Relaxed structures from a DFT study of S at the asymmetric 52.2° grain boundary (3 -4 0)/(2 -11 10) (Σ75) in fcc Cu

They can include metastable forms and reference structures, such as a clean host or a free molecule. Learned potentials proposed many of the starting structures, and made any amorphous part.

A form of the boundary (Cu247S16), relaxed in r2SCAN:
263
Lattice="9.1162 0 -0.0064 2.1037 10.5187 -0.0008 0.7839 0.6519 32.7195" pbc="T T T"
Cu 0 0 0
Cu 0.702 3.507 0.008
Cu 10.495 7.014 -0.008
Cu 6.665 0.491 0.36
Cu 7.363 3.992 0.364
Cu 8.069 7.507 0.355
Cu 4.206 0.977 0.718
Cu 4.907 4.486 0.721
Cu 5.611 7.997 0.705
Cu 1.743 1.47 1.066
Cu 2.454 4.979 1.069
Cu 3.151 8.485 1.062
Cu 8.417 1.959 1.444
Cu 9.119 5.465 1.437
Cu 9.822 8.975 1.445
Cu 5.96 2.448 1.796
Cu 6.663 5.961 1.763
Cu 7.367 9.466 1.778
Cu 3.499 2.939 2.132
Cu 4.205 6.453 2.132
Cu 4.903 9.956 2.14
Cu 1.054 3.433 2.517
Cu 1.757 6.942 2.507
Cu 2.448 10.441 2.515
Cu 8.422 7.427 2.845
Cu 7.012 0.416 2.87
Cu 7.72 3.922 2.859
Cu 4.556 0.897 3.217
Cu 5.262 4.42 3.204
Cu 5.957 7.924 3.192
Cu 2.097 1.388 3.559
Cu 2.809 4.919 3.573
Cu 3.505 8.415 3.558
Cu 9.49 5.398 3.946
Cu 8.766 1.881 3.953
Cu 10.167 8.896 3.966
Cu 7.025 5.891 4.241
Cu 6.321 2.377 4.297
Cu 7.718 9.373 4.267
Cu 3.856 2.879 4.599
Cu 4.551 6.395 4.641
Cu 5.251 9.867 4.658
Cu 1.447 3.361 5.026
Cu 2.106 6.882 5.031
Cu 2.797 10.353 5.037
Cu 7.339 0.321 5.4
Cu 8.107 3.864 5.355
Cu 8.774 7.339 5.369
Cu 4.896 0.809 5.722
Cu 5.598 4.378 5.661
Cu 6.272 7.849 5.658
Cu 2.469 1.287 6.048
Cu 3.15 4.909 6.104
Cu 3.793 8.328 6.086
Cu 9.131 1.834 6.392
Cu 9.875 5.318 6.454
Cu 10.469 8.793 6.48
Cu 7.356 5.823 6.718
Cu 6.671 2.273 6.791
Cu 7.949 9.337 6.776
Cu 4.215 2.811 6.994
Cu 4.885 6.386 7.227
Cu 5.503 9.764 7.217
Cu 3.139 10.338 7.549
Cu 1.757 3.278 7.551
Cu 2.489 6.829 7.777
Cu 7.502 0.182 7.932
S 6.181 4.233 7.973
Cu 8.53 4.12 8.141
S 6.763 7.739 8.064
Cu 9.016 6.74 8.236
Cu 5.085 0.874 8.253
Cu 3.591 4.782 8.584
S 8.91 1.815 8.669
S 10.296 8.548 8.787
S 3.368 2.45 9.047
Cu 1.346 5.085 9.378
S 4.41 9.788 9.481
Cu 4.865 7.474 9.569
Cu 5.498 5.096 10.036
Cu 8.205 8.123 10.156
S 7.949 10.565 10.227
Cu 8.347 5.584 10.414
Cu 0.408 0.642 10.545
Cu 9.121 3.171 10.471
Cu 2.673 8.605 10.581
Cu 3.138 6.146 10.718
Cu 3.313 3.705 10.919
Cu 3.667 1.192 10.982
Cu 6.139 9.251 11.142
S 6.848 3.817 11.412
Cu 6.495 6.835 11.416
Cu 7.261 1.577 11.468
Cu 9.733 9.678 11.623
Cu 10.021 7.152 11.658
Cu 1.274 4.738 11.874
Cu 1.643 2.213 12.073
Cu 4.399 7.725 12.223
Cu 4.063 10.211 12.17
Cu 4.744 5.252 12.394
Cu 5.067 2.724 12.491
Cu 7.554 10.751 12.631
Cu 7.957 8.241 12.727
Cu 8.29 5.774 12.882
Cu 8.989 0.723 13.049
Cu 8.66 3.225 12.964
Cu 2.295 8.725 13.121
Cu 2.652 6.261 13.272
Cu 3.011 3.763 13.439
Cu 3.371 1.245 13.543
Cu 5.82 9.25 13.665
Cu 6.534 4.272 13.907
Cu 6.152 6.782 13.857
Cu 6.877 1.748 14.052
Cu 9.335 9.787 14.141
Cu 9.689 7.281 14.259
Cu 10.032 4.778 14.394
Cu 1.253 2.274 14.542
Cu 3.709 10.285 14.632
Cu 4.039 7.797 14.742
Cu 4.407 5.296 14.87
Cu 4.762 2.79 14.992
Cu 7.222 10.806 15.11
Cu 7.585 8.317 15.229
Cu 7.928 5.81 15.353
Cu 8.279 3.306 15.47
Cu 8.627 0.807 15.583
Cu 11.07 8.825 15.67
Cu 2.309 6.318 15.805
Cu 2.652 3.818 15.946
Cu 3.003 1.313 16.051
Cu 5.464 9.33 16.169
Cu 5.811 6.843 16.331
Cu 6.17 4.329 16.389
Cu 6.517 1.843 16.551
Cu 8.977 9.86 16.669
Cu 9.329 7.355 16.774
Cu 9.672 4.855 16.915
Cu 0.911 2.348 17.05
Cu 3.354 10.365 17.137
Cu 3.702 7.867 17.25
Cu 4.053 5.362 17.367
Cu 4.396 2.855 17.49
Cu 4.759 0.367 17.61
Cu 7.219 8.383 17.728
Cu 7.574 5.877 17.85
Cu 7.942 3.376 17.978
Cu 8.272 0.888 18.088
Cu 10.728 8.899 18.178
Cu 1.949 6.394 18.326
Cu 2.292 3.892 18.461
Cu 2.646 1.386 18.579
Cu 5.104 9.425 18.668
Cu 5.447 6.901 18.813
Cu 5.829 4.391 18.862
Cu 6.161 1.923 19.055
Cu 8.61 9.928 19.177
Cu 8.97 7.41 19.281
Cu 9.329 4.912 19.448
Cu 9.686 2.448 19.599
Cu 2.991 10.45 19.671
Cu 3.691 5.398 19.838
Cu 3.32 7.948 19.756
Cu 4.023 2.931 19.993
Cu 4.427 0.422 20.088
Cu 6.914 8.449 20.229
Cu 7.237 5.921 20.326
Cu 7.582 3.448 20.497
Cu 7.918 0.961 20.55
Cu 10.338 8.96 20.647
Cu 10.707 6.434 20.846
Cu 2.248 1.495 21.097
Cu 1.96 4.021 21.062
Cu 5.486 4.337 21.304
S 5.133 7.355 21.308
Cu 4.72 9.596 21.252
Cu 5.842 1.922 21.578
Cu 8.314 9.981 21.738
Cu 8.668 7.468 21.801
Cu 8.843 5.027 22.002
Cu 9.308 2.568 22.139
Cu 2.86 8.002 22.249
Cu 11.573 10.531 22.175
Cu 3.633 5.589 22.306
S 4.032 0.608 22.493
Cu 3.776 3.05 22.564
Cu 6.483 6.077 22.684
S 7.571 1.385 23.239
Cu 7.116 3.699 23.151
Cu 10.635 6.088 23.342
S 8.613 8.723 23.673
S 1.684 2.625 23.933
Cu 8.39 6.391 24.136
S 3.071 9.358 24.051
Cu 2.965 4.433 24.484
Cu 6.896 10.299 24.467
Cu 3.451 7.053 24.579
S 5.218 3.434 24.656
S 5.799 6.939 24.747
Cu 4.479 10.991 24.788
Cu 9.492 4.344 24.943
Cu 8.842 0.834 25.17
Cu 10.224 7.895 25.169
Cu 6.478 1.409 25.503
Cu 7.096 4.787 25.493
Cu 7.766 8.362 25.726
Cu 4.032 1.836 25.944
Cu 5.31 8.899 25.929
Cu 4.625 5.35 26.002
Cu 1.512 2.38 26.24
Cu 2.106 5.854 26.266
Cu 2.85 9.339 26.328
Cu 8.188 2.845 26.634
Cu 8.831 6.264 26.616
Cu 9.512 9.886 26.672
Cu 7.085 10.364 26.998
Cu 5.709 3.324 27.062
Cu 6.383 6.795 27.059
Cu 4.642 10.852 27.32
Cu 3.207 3.834 27.351
Cu 3.874 7.309 27.365
Cu 9.184 0.82 27.683
Cu 9.875 4.291 27.689
Cu 10.534 7.812 27.694
Cu 6.73 1.306 28.062
Cu 7.43 4.778 28.079
Cu 8.124 8.294 28.12
Cu 5.66 8.796 28.423
Cu 4.263 1.8 28.453
Cu 4.956 5.282 28.479
Cu 1.814 2.277 28.754
Cu 2.491 5.774 28.774
Cu 3.215 9.292 28.767
Cu 9.172 6.254 29.147
Cu 8.476 2.758 29.162
Cu 9.884 9.785 29.161
Cu 6.023 3.249 29.528
Cu 6.719 6.753 29.516
Cu 7.425 10.275 29.503
Cu 4.969 10.757 29.85
Cu 3.559 3.746 29.875
Cu 4.261 7.251 29.861
Cu 9.533 0.732 30.205
Cu 10.224 4.23 30.213
Cu 10.927 7.74 30.203
Cu 7.078 1.217 30.58
Cu 7.776 4.72 30.588
Cu 8.482 8.234 30.588
Cu 4.614 1.707 30.942
Cu 6.021 8.725 30.924
Cu 5.318 5.212 30.957
Cu 2.159 2.198 31.275
Cu 2.862 5.708 31.283
Cu 3.564 9.213 31.276
Cu 8.83 2.688 31.658
Cu 9.527 6.194 31.651
Cu 10.238 9.703 31.654
Cu 6.37 3.175 32.015
Cu 7.074 6.687 31.999
Cu 7.775 10.195 32.002
Cu 3.912 3.666 32.365
Cu 4.618 7.18 32.356
Cu 5.316 10.682 32.36

A form of the boundary (Cu249S16), relaxed in r2SCAN:
265
Lattice="9.1162 0 -0.0029 2.1037 10.5187 -0.0002 0.8516 0.8219 32.8542" pbc="T T T"
Cu 0 0 0
Cu 0.703 3.507 0.002
Cu 10.507 7.013 -0.002
Cu 8.065 7.502 0.347
Cu 6.662 0.492 0.351
Cu 7.363 3.996 0.35
Cu 4.207 0.98 0.721
Cu 4.908 4.488 0.723
Cu 5.61 7.992 0.718
Cu 1.748 1.472 1.072
Cu 2.454 4.981 1.075
Cu 3.151 8.482 1.07
Cu 8.417 1.961 1.434
Cu 9.122 5.467 1.433
Cu 9.816 8.974 1.435
Cu 5.959 2.455 1.782
Cu 6.662 5.959 1.768
Cu 7.361 9.462 1.775
Cu 3.503 2.945 2.145
Cu 4.205 6.45 2.151
Cu 4.906 9.953 2.15
Cu 1.057 3.438 2.517
Cu 1.754 6.944 2.508
Cu 2.451 10.44 2.51
Cu 7.723 3.929 2.844
Cu 8.415 7.423 2.84
Cu 7.005 0.419 2.854
Cu 4.555 0.902 3.218
Cu 5.261 4.426 3.215
Cu 5.956 7.914 3.217
Cu 2.101 1.39 3.562
Cu 2.807 4.924 3.584
Cu 3.508 8.406 3.57
Cu 8.768 1.884 3.933
Cu 10.163 8.901 3.943
Cu 9.492 5.402 3.951
Cu 6.315 2.391 4.273
Cu 7.02 5.885 4.26
Cu 7.709 9.374 4.261
Cu 3.856 2.889 4.618
Cu 4.557 6.385 4.682
Cu 5.256 9.856 4.67
Cu 1.438 3.365 5.03
Cu 2.107 6.888 5.034
Cu 2.805 10.343 5.024
Cu 8.1 3.866 5.332
Cu 8.774 7.353 5.345
Cu 7.332 0.337 5.363
Cu 4.89 0.825 5.718
Cu 5.595 4.375 5.702
Cu 6.281 7.833 5.701
Cu 2.459 1.278 6.044
Cu 3.142 4.911 6.115
Cu 3.818 8.313 6.105
Cu 9.114 1.802 6.368
Cu 10.492 8.825 6.446
Cu 9.877 5.347 6.498
Cu 6.642 2.299 6.751
Cu 7.372 5.816 6.752
Cu 7.991 9.372 6.77
Cu 4.164 2.811 7.017
Cu 5.544 9.785 7.232
Cu 4.869 6.331 7.338
Cu 1.711 3.25 7.549
Cu 3.178 10.309 7.549
Cu 2.474 6.898 7.775
Cu 7.597 0.262 7.88
Cu 8.491 3.917 7.927
Cu 9.025 7.162 7.902
S 6.253 4.228 8.107
S 6.731 7.779 8.08
Cu 5.168 0.867 8.229
Cu 3.316 4.795 8.608
S 9.073 1.829 8.713
S 10.387 8.709 8.829
S 3.41 2.476 9.112
Cu 10.174 5.245 9.219
S 4.455 9.899 9.548
Cu 4.841 7.636 9.607
Cu 5.592 2.841 10.037
Cu 5.264 5.285 9.959
Cu 8.33 8.315 10.156
S 8.021 10.711 10.291
Cu 9.061 3.211 10.523
S 8.566 5.982 10.625
Cu 0.4 0.728 10.669
Cu 3.066 6.236 10.719
Cu 2.705 8.721 10.668
Cu 3.355 3.793 10.995
Cu 3.695 1.263 11.115
Cu 6.206 9.299 11.195
Cu 6.543 6.842 11.382
Cu 6.962 4.288 11.502
Cu 7.279 1.783 11.578
Cu 9.759 9.81 11.722
Cu 10.096 7.316 11.832
Cu 1.298 4.809 11.891
Cu 1.658 2.322 12.137
Cu 4.451 7.788 12.243
Cu 4.109 10.31 12.235
Cu 4.81 5.322 12.402
Cu 5.17 2.85 12.538
Cu 5.481 0.338 12.708
Cu 7.959 8.355 12.805
Cu 8.677 3.296 13.029
Cu 8.323 5.829 13.002
Cu 9.025 0.817 13.138
Cu 2.36 8.825 13.205
Cu 2.708 6.335 13.329
Cu 3.051 3.854 13.485
Cu 3.405 1.345 13.622
Cu 5.843 9.336 13.723
Cu 6.196 6.853 13.867
Cu 6.562 4.352 14.004
Cu 6.91 1.853 14.113
Cu 9.372 9.873 14.215
Cu 9.726 7.383 14.349
Cu 10.081 4.862 14.458
Cu 1.3 2.363 14.617
Cu 3.751 10.377 14.707
Cu 4.089 7.877 14.792
Cu 4.448 5.381 14.921
Cu 4.798 2.881 15.05
Cu 7.257 10.893 15.175
Cu 7.611 8.399 15.291
Cu 7.966 5.9 15.431
Cu 8.317 3.398 15.539
Cu 8.662 0.895 15.646
Cu 11.122 8.916 15.748
Cu 2.348 6.407 15.873
Cu 2.698 3.903 16.004
Cu 3.051 1.401 16.131
Cu 5.507 9.414 16.236
Cu 5.852 6.924 16.359
Cu 6.209 4.418 16.496
Cu 6.554 1.928 16.619
Cu 9.01 9.941 16.723
Cu 9.363 7.439 16.851
Cu 9.713 4.935 16.981
Cu 0.939 2.426 17.107
Cu 3.399 10.447 17.208
Cu 3.744 7.944 17.316
Cu 4.095 5.442 17.424
Cu 4.45 2.943 17.563
Cu 4.804 0.448 17.679
Cu 7.263 8.461 17.804
Cu 7.613 5.96 17.933
Cu 8.31 0.964 18.148
Cu 7.972 3.465 18.062
Cu 10.761 8.979 18.237
Cu 1.98 6.48 18.397
Cu 2.335 3.959 18.505
Cu 2.689 1.469 18.64
Cu 5.152 9.489 18.741
Cu 5.499 6.99 18.851
Cu 5.865 4.489 18.987
Cu 6.218 2.006 19.131
Cu 8.656 9.997 19.232
Cu 9.01 7.488 19.37
Cu 9.353 5.007 19.526
Cu 9.701 2.517 19.649
Cu 3.036 10.525 19.716
Cu 3.384 8.046 19.825
Cu 3.738 5.513 19.852
Cu 4.102 2.987 20.05
Cu 6.58 11.004 20.146
Cu 6.891 8.492 20.317
Cu 7.251 6.02 20.452
Cu 7.952 1.032 20.619
Cu 7.61 3.554 20.611
Cu 10.403 9.02 20.718
Cu 1.965 4.026 21.022
Cu 10.763 6.533 20.964
Cu 2.302 1.532 21.133
Cu 4.782 9.559 21.276
Cu 5.099 7.054 21.352
Cu 5.518 4.5 21.473
Cu 5.855 2.043 21.66
Cu 8.366 10.079 21.74
Cu 8.706 7.549 21.859
Cu 8.995 5.106 22.135
Cu 9.356 2.621 22.186
S 3.495 5.36 22.229
Cu 11.661 10.614 22.185
Cu 3 8.131 22.332
S 4.04 0.631 22.563
Cu 3.731 3.027 22.698
Cu 6.469 8.501 22.818
Cu 6.797 6.057 22.896
Cu 7.22 3.706 23.247
S 7.606 1.443 23.306
Cu 1.887 6.096 23.635
S 8.651 8.866 23.743
S 1.674 2.633 24.025
S 2.988 9.512 24.141
Cu 8.745 6.547 24.247
Cu 6.893 10.475 24.625
S 5.808 7.114 24.747
S 5.331 3.563 24.774
Cu 3.57 7.425 24.927
Cu 3.036 4.18 24.952
Cu 4.464 11.079 24.975
Cu 9.587 4.444 25.08
Cu 8.883 1.033 25.305
Cu 10.35 8.091 25.306
Cu 7.192 5.011 25.516
Cu 6.517 1.557 25.623
Cu 7.898 8.531 25.838
Cu 4.07 1.97 26.084
Cu 4.689 5.526 26.102
Cu 5.419 9.043 26.103
Cu 1.569 2.517 26.409
Cu 2.184 5.995 26.356
Cu 2.947 9.54 26.487
Cu 8.243 3.029 26.75
Cu 8.919 6.431 26.74
Cu 9.602 10.064 26.81
Cu 7.171 10.517 27.136
Cu 5.78 3.509 27.154
Cu 6.466 6.967 27.152
Cu 3.287 3.989 27.509
Cu 3.961 7.476 27.522
Cu 4.729 11.005 27.492
Cu 9.257 0.999 27.83
Cu 9.954 4.454 27.821
Cu 10.624 7.977 27.824
Cu 6.805 1.485 28.185
Cu 7.504 4.957 28.172
Cu 8.205 8.453 28.236
Cu 4.352 1.968 28.593
Cu 5.041 5.457 28.594
Cu 5.746 8.951 28.582
Cu 1.898 2.441 28.912
Cu 2.569 5.94 28.903
Cu 3.293 9.458 28.921
Cu 8.553 2.936 29.285
Cu 9.254 6.417 29.27
Cu 9.961 9.952 29.293
Cu 6.105 3.428 29.638
Cu 6.8 6.916 29.64
Cu 7.506 10.44 29.636
Cu 3.646 3.919 30.015
Cu 4.338 7.413 30.011
Cu 5.056 10.923 30.001
Cu 9.61 0.902 30.345
Cu 10.307 4.398 30.346
Cu 11.004 7.904 30.337
Cu 7.156 1.389 30.704
Cu 7.856 4.892 30.703
Cu 8.558 8.397 30.709
Cu 4.7 1.879 31.08
Cu 5.399 5.383 31.086
Cu 6.102 8.887 31.072
Cu 2.245 2.368 31.419
Cu 2.94 5.875 31.422
Cu 3.644 9.381 31.42
Cu 8.91 2.86 31.785
Cu 9.607 6.361 31.779
Cu 10.313 9.87 31.783
Cu 6.451 3.35 32.136
Cu 7.153 6.854 32.131
Cu 7.854 10.362 32.133
Cu 3.996 3.839 32.507
Cu 4.698 7.345 32.504
Cu 5.399 10.85 32.504
